Relaxed crystal structures

Na2PdSb2 (Cmcm), relaxed in HSEsol:
{"group": "Cmcm", "cell": {"a": 6.541, "b": 13.541, "c": 5.909}, "sites": [["Na", "4c", 0, 0.1895, 0.25], ["Na", "4c", 0, 0.5871, 0.25], ["Pd", "4a", 0, 0, 0], ["Sb", "8g", 0.2141, 0.8763, 0.25]]}

NaBeSb (P63/mmc), relaxed in HSEsol:
{"group": "P6_3/mmc", "cell": {"a": 4.122, "c": 9.225}, "sites": [["Na", "2a", 0, 0, 0], ["Be", "2c", "1/3", "2/3", 0.25], ["Sb", "2d", "1/3", "2/3", 0.75]]}

NaZnSb (P4/nmm), relaxed in HSEsol:
{"group": "P4/nmm", "origin": 2, "cell": {"a": 4.393, "c": 7.414}, "sites": [["Na", "2c", 0.25, 0.25, 0.6543], ["Zn", "2a", 0.75, 0.25, 0], ["Sb", "2c", 0.25, 0.25, 0.2213]]}

NaZnSb (P63/mmc), relaxed in HSEsol:
{"group": "P6_3/mmc", "cell": {"a": 4.452, "c": 8.901}, "sites": [["Na", "2a", 0, 0, 0], ["Zn", "2c", "1/3", "2/3", 0.25], ["Sb", "2d", "1/3", "2/3", 0.75]]}

KNa2Zn3Sb3 (P-62m), relaxed in HSEsol:
{"group": "P-62m", "cell": {"a": 7.7, "c": 4.974}, "sites": [["K", "1a", 0, 0, 0], ["Na", "2c", "1/3", "2/3", 0], ["Zn", "3g", 0.3326, 0, 0.5], ["Sb", "3g", 0.6634, 0, 0.5]]}

KNa2Hg3Sb3 (P-62m), relaxed in HSEsol:
{"group": "P-62m", "cell": {"a": 8.203, "c": 4.936}, "sites": [["K", "1a", 0, 0, 0], ["Na", "2c", "1/3", "2/3", 0], ["Hg", "3g", 0.3321, 0, 0.5], ["Sb", "3g", 0.6634, 0, 0.5]]}

KNa2Zn3Sb3 (R32), relaxed in HSEsol:
{"group": "R32", "cell": {"a": 7.703, "c": 14.932}, "sites": [["K", "3a", 0, 0, 0], ["Na", "6c", 0, 0, 0.3341], ["Zn", "9e", 0.3341, 0, 0.5], ["Sb", "9e", 0.6688, 0, 0.5]]}

KNa2Be3Sb3 (P-62m), relaxed in HSEsol:
{"group": "P-62m", "cell": {"a": 7.154, "c": 4.989}, "sites": [["K", "1a", 0, 0, 0], ["Na", "2c", "1/3", "2/3", 0], ["Be", "3g", 0.3324, 0, 0.5], ["Sb", "3g", 0.6622, 0, 0.5]]}

KNa2Zn3Sb3 (Cm), relaxed in HSEsol:
{"group": "Cm", "cell": {"a": 12.796, "b": 4.446, "c": 9.043, "beta": 95.16}, "sites": [["K", "2a", 0, 0, 0], ["Na", "2a", 0.3331, 0, 0.3362], ["Na", "2a", 0.6663, 0, 0.6636], ["Zn", "2a", 0.2749, 0, 0.9431], ["Zn", "2a", 0.6157, 0, 0.2868], ["Zn", "2a", 0.9387, 0, 0.6073], ["Sb", "2a", 0.3785, 0, 0.7124], ["Sb", "2a", 0.7257, 0, 0.0623], ["Sb", "2a", 0.0596, 0, 0.3979]]}

CsNa2Zn3Sb3 (P-62m), relaxed in HSEsol:
{"group": "P-62m", "cell": {"a": 7.747, "c": 5.244}, "sites": [["Cs", "1a", 0, 0, 0], ["Na", "2c", "1/3", "2/3", 0], ["Zn", "3g", 0.3311, 0, 0.5], ["Sb", "3g", 0.6592, 0, 0.5]]}

KNa2Zn3Sb3 (P-6m2), relaxed in HSEsol:
{"group": "P-6m2", "cell": {"a": 4.443, "c": 14.875}, "sites": [["K", "1b", 0, 0, 0.5], ["Na", "2g", 0, 0, 0.1607], ["Zn", "1c", "1/3", "2/3", 0], ["Zn", "2h", "1/3", "2/3", 0.315], ["Sb", "1e", "2/3", "1/3", 0], ["Sb", "2i", "2/3", "1/3", 0.3216]]}

RbNa2Be3Sb3 (P-62m), relaxed in HSEsol:
{"group": "P-62m", "cell": {"a": 7.178, "c": 5.111}, "sites": [["Rb", "1a", 0, 0, 0], ["Na", "2c", "1/3", "2/3", 0], ["Be", "3g", 0.3325, 0, 0.5], ["Sb", "3g", 0.6606, 0, 0.5]]}

CsNa2Zn3Sb3 (P-6m2), relaxed in HSEsol:
{"group": "P-6m2", "cell": {"a": 4.457, "c": 15.477}, "sites": [["Cs", "1b", 0, 0, 0.5], ["Na", "2g", 0, 0, 0.1544], ["Zn", "1c", "1/3", "2/3", 0], ["Zn", "2h", "1/3", "2/3", 0.3001], ["Sb", "1e", "2/3", "1/3", 0], ["Sb", "2i", "2/3", "1/3", 0.3087]]}

NaCdSb (Pnma), relaxed in HSEsol:
{"group": "Pnma", "cell": {"a": 7.912, "b": 4.717, "c": 8.441}, "sites": [["Na", "4c", 0.0136, 0.25, 0.6789], ["Cd", "4c", 0.151, 0.25, 0.0773], ["Sb", "4c", 0.281, 0.25, 0.3943]]}

NaMgSb (P4/nmm), relaxed in HSEsol:
{"group": "P4/nmm", "origin": 2, "cell": {"a": 4.619, "c": 7.599}, "sites": [["Na", "2c", 0.25, 0.25, 0.6403], ["Mg", "2a", 0.75, 0.25, 0], ["Sb", "2c", 0.25, 0.25, 0.2239]]}

KNa2Be3Sb3 (P-6m2), relaxed in HSEsol:
{"group": "P-6m2", "cell": {"a": 4.138, "c": 14.585}, "sites": [["K", "1b", 0, 0, 0.5], ["Na", "2g", 0, 0, 0.158], ["Be", "1c", "1/3", "2/3", 0], ["Sb", "2h", "1/3", "2/3", 0.3156], ["Sb", "1e", "2/3", "1/3", 0], ["Be", "2i", "2/3", "1/3", 0.312]]}

KNa2Be3Sb3 (P3m1), relaxed in HSEsol:
{"group": "P3m1", "cell": {"a": 4.134, "c": 14.734}, "sites": [["Na", "1a", 0, 0, 0.163], ["Na", "1a", 0, 0, 0.4814], ["K", "1a", 0, 0, 0.8194], ["Be", "1b", "1/3", "2/3", 0.0044], ["Sb", "1c", "2/3", "1/3", 0.0021], ["Be", "1b", "1/3", "2/3", 0.3252], ["Sb", "1c", "2/3", "1/3", 0.3245], ["Be", "1c", "2/3", "1/3", 0.634], ["Sb", "1b", "1/3", "2/3", 0.6375]]}
